Relaxed structures from a DFT study of SiCHCH2 adsorbed on Cu(111)

They can include metastable forms and reference structures, such as a clean host or a free molecule. Learned potentials proposed many of the starting structures, and made any amorphous part.

A slab (C2Cu64H3Si), relaxed in rev-vdW-DF2 with the first 32 atoms held:
70
Lattice="10.2041 0 0 -5.102 8.837 0 0 0 25" pbc="T T F"
Cu 1.276 0.736 6
Cu 3.826 0.736 6
Cu 6.378 0.736 6
Cu 8.929 0.736 6
Cu 0 2.946 6
Cu 2.551 2.946 6
Cu 5.102 2.946 6
Cu 7.653 2.946 6
Cu -1.276 5.155 6
Cu 1.275 5.155 6
Cu 3.826 5.155 6
Cu 6.378 5.155 6
Cu -2.551 7.364 6
Cu 0 7.364 6
Cu 2.551 7.364 6
Cu 5.102 7.364 6
Cu 0 0 8.083
Cu 2.551 0 8.083
Cu 5.102 0 8.083
Cu 7.653 0 8.083
Cu -1.276 2.209 8.083
Cu 1.275 2.209 8.083
Cu 3.826 2.209 8.083
Cu 6.378 2.209 8.083
Cu -2.551 4.418 8.083
Cu 0 4.418 8.083
Cu 2.551 4.418 8.083
Cu 5.102 4.418 8.083
Cu -3.827 6.628 8.083
Cu -1.276 6.628 8.083
Cu 1.276 6.628 8.083
Cu 3.826 6.628 8.083
Cu 7.619 1.492 10.146
Cu -1.309 3.703 10.146
Cu 6.348 3.699 10.131
Cu -0.034 1.492 10.155
Cu 2.522 1.491 10.158
Cu 5.071 1.493 10.159
Cu 1.245 3.706 10.152
Cu 3.802 3.7 10.151
Cu -2.584 5.908 10.159
Cu -0.041 5.908 10.161
Cu 2.526 5.906 10.162
Cu 5.074 5.903 10.151
Cu -3.857 8.117 10.158
Cu -1.305 8.118 10.155
Cu 1.24 8.127 10.161
Cu 3.791 8.116 10.152
Cu 3.772 0.744 12.22
Cu 8.902 0.742 12.219
Cu 1.236 0.759 12.229
Cu 6.336 0.765 12.248
Cu 4.987 2.929 12.233
Cu 7.693 2.922 12.205
Cu -0.018 2.966 12.219
Cu 2.492 2.968 12.218
Cu -1.322 5.176 12.248
Cu 1.232 5.181 12.22
Cu 3.788 5.177 12.25
Cu 6.334 5.264 12.233
Cu -2.585 7.408 12.22
Cu -0.039 7.387 12.221
Cu 2.506 7.389 12.221
Cu 5.053 7.405 12.219
Si 6.371 3.689 13.865
C 6.444 3.636 15.715
H 8.223 2.468 15.851
H 5.657 4.151 16.277
C 7.42 2.993 16.377
H 7.454 2.967 17.469

A slab (C2Cu64H3Si), relaxed in rev-vdW-DF2 with the first 32 atoms held:
70
Lattice="10.2041 0 0 -5.102 8.837 0 0 0 25" pbc="T T F"
Cu 1.276 0.736 6
Cu 3.826 0.736 6
Cu 6.378 0.736 6
Cu 8.929 0.736 6
Cu 0 2.946 6
Cu 2.551 2.946 6
Cu 5.102 2.946 6
Cu 7.653 2.946 6
Cu -1.276 5.155 6
Cu 1.275 5.155 6
Cu 3.826 5.155 6
Cu 6.378 5.155 6
Cu -2.551 7.364 6
Cu 0 7.364 6
Cu 2.551 7.364 6
Cu 5.102 7.364 6
Cu 0 0 8.083
Cu 2.551 0 8.083
Cu 5.102 0 8.083
Cu 7.653 0 8.083
Cu -1.276 2.209 8.083
Cu 1.275 2.209 8.083
Cu 3.826 2.209 8.083
Cu 6.378 2.209 8.083
Cu -2.551 4.418 8.083
Cu 0 4.418 8.083
Cu 2.551 4.418 8.083
Cu 5.102 4.418 8.083
Cu -3.827 6.628 8.083
Cu -1.276 6.628 8.083
Cu 1.276 6.628 8.083
Cu 3.826 6.628 8.083
Cu -0.025 1.488 10.148
Cu 2.521 1.486 10.147
Cu 5.07 1.497 10.147
Cu 7.621 1.49 10.149
Cu -1.307 3.7 10.149
Cu 6.345 3.7 10.144
Cu -2.587 5.904 10.142
Cu -3.851 8.121 10.148
Cu -1.313 8.124 10.144
Cu 1.25 3.694 10.162
Cu 3.792 3.697 10.165
Cu -0.036 5.918 10.164
Cu 2.52 5.91 10.158
Cu 5.073 5.915 10.166
Cu 1.235 8.118 10.164
Cu 3.804 8.117 10.162
Cu 1.175 0.803 12.236
Cu 3.854 0.814 12.219
Cu 6.356 0.765 12.217
Cu 8.873 0.764 12.218
Cu -0.052 2.982 12.219
Cu 5.078 2.988 12.22
Cu 7.613 2.968 12.22
Cu -1.309 5.156 12.218
Cu 1.238 5.181 12.222
Cu 3.782 5.183 12.223
Cu 6.329 5.152 12.219
Cu -2.596 7.288 12.208
Cu 2.512 7.386 12.222
Cu 2.513 2.97 12.251
Cu -0.053 7.395 12.254
Cu 5.069 7.388 12.25
Si -2.57 8.821 13.864
C -2.558 8.767 15.716
H -2.356 6.652 15.896
H 2.457 0.879 16.259
C -2.445 7.618 16.401
H -2.437 7.598 17.494

A slab (C2Cu64H3Si), relaxed in rev-vdW-DF2 with the first 32 atoms held:
70
Lattice="10.2041 0 0 -5.102 8.837 0 0 0 25" pbc="T T F"
Cu 1.276 0.736 6
Cu 3.826 0.736 6
Cu 6.378 0.736 6
Cu 8.929 0.736 6
Cu 0 2.946 6
Cu 2.551 2.946 6
Cu 5.102 2.946 6
Cu 7.653 2.946 6
Cu -1.276 5.155 6
Cu 1.275 5.155 6
Cu 3.826 5.155 6
Cu 6.378 5.155 6
Cu -2.551 7.364 6
Cu 0 7.364 6
Cu 2.551 7.364 6
Cu 5.102 7.364 6
Cu 0 0 8.083
Cu 2.551 0 8.083
Cu 5.102 0 8.083
Cu 7.653 0 8.083
Cu -1.276 2.209 8.083
Cu 1.275 2.209 8.083
Cu 3.826 2.209 8.083
Cu 6.378 2.209 8.083
Cu -2.551 4.418 8.083
Cu 0 4.418 8.083
Cu 2.551 4.418 8.083
Cu 5.102 4.418 8.083
Cu -3.827 6.628 8.083
Cu -1.276 6.628 8.083
Cu 1.276 6.628 8.083
Cu 3.826 6.628 8.083
Cu 5.069 1.491 10.144
Cu 7.62 1.491 10.149
Cu 6.341 3.696 10.142
Cu -2.59 5.915 10.145
Cu 5.077 5.912 10.147
Cu -3.856 8.113 10.147
Cu -1.31 8.124 10.149
Cu 1.242 8.119 10.149
Cu 3.8 8.117 10.146
Cu -0.026 1.485 10.162
Cu 2.516 1.488 10.166
Cu -1.312 3.709 10.164
Cu 1.244 3.701 10.158
Cu 3.797 3.705 10.165
Cu -0.041 5.909 10.164
Cu 2.528 5.908 10.162
Cu 3.801 0.779 12.22
Cu 6.336 0.759 12.22
Cu 8.876 0.774 12.218
Cu 5.052 2.943 12.22
Cu 7.618 2.948 12.218
Cu -0.038 2.971 12.222
Cu 2.506 2.974 12.223
Cu 6.329 5.081 12.209
Cu 1.236 5.177 12.222
Cu -2.525 7.442 12.226
Cu -0.023 7.393 12.218
Cu 2.494 7.392 12.217
Cu 4.999 7.431 12.228
Cu 1.237 0.761 12.251
Cu -1.329 5.186 12.253
Cu 3.793 5.179 12.251
Si 6.348 6.614 13.864
C 6.304 6.572 15.716
H 6.028 4.466 15.9
H -3.787 7.519 16.256
C 6.142 5.431 16.404
H 6.117 5.416 17.496

A slab (C2Cu64H3Si), relaxed in rev-vdW-DF2 with the first 32 atoms held:
70
Lattice="10.2041 0 0 -5.102 8.837 0 0 0 25" pbc="T T F"
Cu 1.276 0.736 6
Cu 3.826 0.736 6
Cu 6.378 0.736 6
Cu 8.929 0.736 6
Cu 0 2.946 6
Cu 2.551 2.946 6
Cu 5.102 2.946 6
Cu 7.653 2.946 6
Cu -1.276 5.155 6
Cu 1.275 5.155 6
Cu 3.826 5.155 6
Cu 6.378 5.155 6
Cu -2.551 7.364 6
Cu 0 7.364 6
Cu 2.551 7.364 6
Cu 5.102 7.364 6
Cu 0 0 8.083
Cu 2.551 0 8.083
Cu 5.102 0 8.083
Cu 7.653 0 8.083
Cu -1.276 2.209 8.083
Cu 1.275 2.209 8.083
Cu 3.826 2.209 8.083
Cu 6.378 2.209 8.083
Cu -2.551 4.418 8.083
Cu 0 4.418 8.083
Cu 2.551 4.418 8.083
Cu 5.102 4.418 8.083
Cu -3.827 6.628 8.083
Cu -1.276 6.628 8.083
Cu 1.276 6.628 8.083
Cu 3.826 6.628 8.083
Cu -0.032 1.492 10.144
Cu 2.519 1.492 10.149
Cu 1.238 3.699 10.147
Cu -0.026 5.911 10.146
Cu 2.512 5.913 10.144
Cu -3.859 8.119 10.149
Cu -1.303 8.116 10.146
Cu 1.245 8.111 10.149
Cu 3.796 8.125 10.144
Cu 5.077 1.484 10.162
Cu 7.618 1.486 10.166
Cu -1.306 3.705 10.166
Cu 3.791 3.708 10.164
Cu 6.346 3.7 10.158
Cu -2.574 5.907 10.162
Cu 5.061 5.909 10.163
Cu 1.235 0.76 12.22
Cu 3.773 0.772 12.217
Cu 8.905 0.778 12.22
Cu -0.049 2.946 12.22
Cu 2.515 2.951 12.217
Cu 5.064 2.968 12.222
Cu 7.607 2.97 12.223
Cu 1.224 5.095 12.22
Cu 6.337 5.175 12.222
Cu -2.611 7.391 12.218
Cu -0.113 7.421 12.23
Cu 2.592 7.436 12.213
Cu 5.083 7.392 12.219
Cu 6.34 0.752 12.251
Cu -1.314 5.176 12.251
Cu 3.776 5.184 12.253
Si 1.262 6.66 13.865
C 1.291 6.663 15.716
H 3.315 7.298 15.926
H 0.376 6.372 16.246
C 2.385 7.002 16.418
H 2.392 6.995 17.511

A slab (C2Cu64H3Si), relaxed in rev-vdW-DF2 with the first 32 atoms held:
70
Lattice="10.2041 0 0 -5.102 8.837 0 0 0 25" pbc="T T F"
Cu 1.276 0.736 6
Cu 3.826 0.736 6
Cu 6.378 0.736 6
Cu 8.929 0.736 6
Cu 0 2.946 6
Cu 2.551 2.946 6
Cu 5.102 2.946 6
Cu 7.653 2.946 6
Cu -1.276 5.155 6
Cu 1.275 5.155 6
Cu 3.826 5.155 6
Cu 6.378 5.155 6
Cu -2.551 7.364 6
Cu 0 7.364 6
Cu 2.551 7.364 6
Cu 5.102 7.364 6
Cu 0 0 8.083
Cu 2.551 0 8.083
Cu 5.102 0 8.083
Cu 7.653 0 8.083
Cu -1.276 2.209 8.083
Cu 1.275 2.209 8.083
Cu 3.826 2.209 8.083
Cu 6.378 2.209 8.083
Cu -2.551 4.418 8.083
Cu 0 4.418 8.083
Cu 2.551 4.418 8.083
Cu 5.102 4.418 8.083
Cu -3.827 6.628 8.083
Cu -1.276 6.628 8.083
Cu 1.276 6.628 8.083
Cu 3.826 6.628 8.083
Cu 2.514 1.498 10.146
Cu 5.067 1.492 10.141
Cu 3.783 3.7 10.143
Cu 6.344 3.698 10.145
Cu 5.063 5.907 10.147
Cu -3.853 8.13 10.134
Cu -1.3 8.117 10.147
Cu 3.801 8.135 10.142
Cu -0.052 1.486 10.175
Cu 7.628 1.476 10.175
Cu -1.304 3.701 10.151
Cu 1.234 3.711 10.158
Cu -2.58 5.913 10.153
Cu -0.03 5.912 10.169
Cu 2.511 5.916 10.152
Cu 1.25 8.112 10.154
Cu 1.236 0.761 12.206
Cu 3.766 0.775 12.219
Cu 6.284 0.779 12.192
Cu -0.05 2.964 12.207
Cu 2.503 2.961 12.22
Cu 5.05 2.976 12.206
Cu 7.604 2.979 12.196
Cu -1.337 5.166 12.209
Cu 3.788 5.157 12.204
Cu 6.336 5.168 12.218
Cu -2.592 7.389 12.204
Cu 2.596 7.41 12.173
Cu 5.124 7.374 12.167
Cu 1.246 5.141 12.287
Cu -0.082 7.424 12.259
Cu 8.877 0.766 12.352
Si 1.255 6.72 14.022
C 2.848 7.693 14.303
C 8.098 0.262 14.374
H 7.194 0.884 14.414
H 3.714 7.112 14.653
H 8.965 0.692 14.889
